Relaxed surfaces of CuIn3Se5 (P1)

Miller indices refer to the conventional cell with roughly a = 5.8 Å, b = 7.1 Å, c = 7.1 Å, alpha = 80.2°, beta = 66.2°, gamma = 66.2°. A slab's termination, or an adsorbate's site, needn't be the most stable one. Unless it was free, the lattice is the bulk crystal's, which may come from another functional.

A (101) slab (3 Cu, 9 In and 15 Se atoms), relaxed in r2SCAN with the first 9 atoms held:
27
Lattice="7.1184 0 0 -1.1305 7.0597 0 0 0 28.2715" pbc="T T F"
Se 5.728 6.943 12.074
In 0 4.727 12.509
Se 2.489 5.174 12.979
Cu 3.541 3.028 13.244
Se 5.714 3.437 14.237
In -0.187 1.173 14.379
Se 2.379 1.625 14.972
In 2.447 6.303 15.303
Se 4.834 6.674 16.198
Se 4.607 2.01 7.005
In 5.771 0.016 7.994
Se 1.216 0.145 8.013
Cu 1.049 5.321 8.964
In 4.529 3.099 9.318
Se 3.351 5.393 9.376
Se -0.033 3.557 10.084
In 1.279 1.227 10.426
Se 3.651 1.648 11.275
Se 0.972 4.959 16.976
In 2.287 2.725 17.45
Se 4.813 3.011 17.827
Cu 5.858 0.834 18.302
Se 0.954 1.371 19.15
In 1.195 6.233 19.331
In 5.038 4.747 19.679
Se 3.591 6.782 20.13
Se 0.047 4.675 20.998

A (110) slab (3 Cu, 9 In and 15 Se atoms), relaxed in r2SCAN with the first 9 atoms held:
27
Lattice="7.1406 0 0 1.1363 7.0458 0 0 0 28.3053" pbc="T T F"
Se 4.675 6.447 12.068
In 5.979 0.423 12.456
Se 6.016 2.94 12.989
Se 1.035 5.808 14.111
In 3.422 6.747 14.425
Se 2.212 2.286 14.917
In 4.72 3.069 15.209
Se 4.703 5.438 16.237
Cu 7.019 6.079 16.201
Se 2.227 4.441 7.177
Se 3.723 0.768 8.148
In 4.358 5.351 8.127
Se 5.881 3.633 9.239
In 1.096 4.704 9.445
Se 7.043 0.244 10.079
In 2.398 1.126 10.271
Cu 4.654 4.044 11.25
Se 2.332 3.438 11.395
Se 5.851 1.447 17.054
In 1.161 2.435 17.292
Se 1.221 4.949 17.952
Se 2.422 0.73 18.81
In 4.657 1.947 19.402
In 6.546 5.283 19.665
Cu 0.662 0.696 20.192
Se 4.467 4.218 20.505
Se 5.804 0.332 21.156

A (01-1) slab (3 Cu, 9 In and 15 Se atoms), relaxed in r2SCAN with the first 9 atoms held:
27
Lattice="5.7932 0 0 0.0339 9.2571 0 0 0 27.3314" pbc="T T F"
Se 1.445 0.257 11.765
Cu 2.911 4.653 11.873
Se 4.488 2.929 12.524
In 0.189 7.504 12.872
In 3.144 1.042 13.644
Se 1.783 5.671 13.734
In 0.092 3.864 14.473
Se 4.425 8.343 14.755
Se 1.473 1.854 15.566
Se 4.589 4.775 6.954
Se 1.798 7.533 7.775
Cu 0.228 9.071 8.217
In 3.38 3.275 8.541
In 0.25 5.713 8.865
Se 4.567 1.125 9.336
In 2.978 8.441 9.933
Se 1.472 3.775 10.122
Se 4.439 6.462 10.894
Se 4.401 4.896 16.345
Cu 5.767 0.075 16.511
Se 1.511 7.514 17.029
In 3.045 2.96 17.514
Se 4.671 1.123 18.35
In 0.271 5.64 18.407
In 3.429 8.177 18.562
Se 1.505 3.655 19.374
Se 4.485 6.59 20.177

A (100) slab (3 Cu, 9 In and 15 Se atoms), relaxed in r2SCAN with the first 9 atoms held:
27
Lattice="7.1184 0 0 1.2084 7.0376 0 0 0 28.1728" pbc="T T F"
Se 6.859 5.937 12.089
In 5.723 1.431 12.845
Se 1.17 2.167 12.954
In 1.13 4.65 13.945
Se 3.62 5.299 13.971
In 2.369 0.69 14.851
Se 4.756 1.58 15.235
Cu 4.671 3.944 15.656
Se 6.845 4.929 16.084
Se 4.615 3.901 7.055
Se 5.933 0.127 8.003
In 4.854 5.988 8.377
In 5.83 2.607 8.948
Se 1.233 3.287 9.001
In 1.207 5.694 9.903
Se 3.52 6.752 10.368
Cu 2.325 2.102 10.756
Se 4.532 2.96 11.159
Se 0.864 0.875 17
In 0.999 3.385 17.716
Se 3.482 4.253 17.829
Se 4.589 0.094 18.894
In 3.24 6.703 19.119
In 4.907 2.567 19.228
Se 7.097 3.526 20.12
Cu 7.316 5.849 20.157
Se 2.033 6.713 21.251
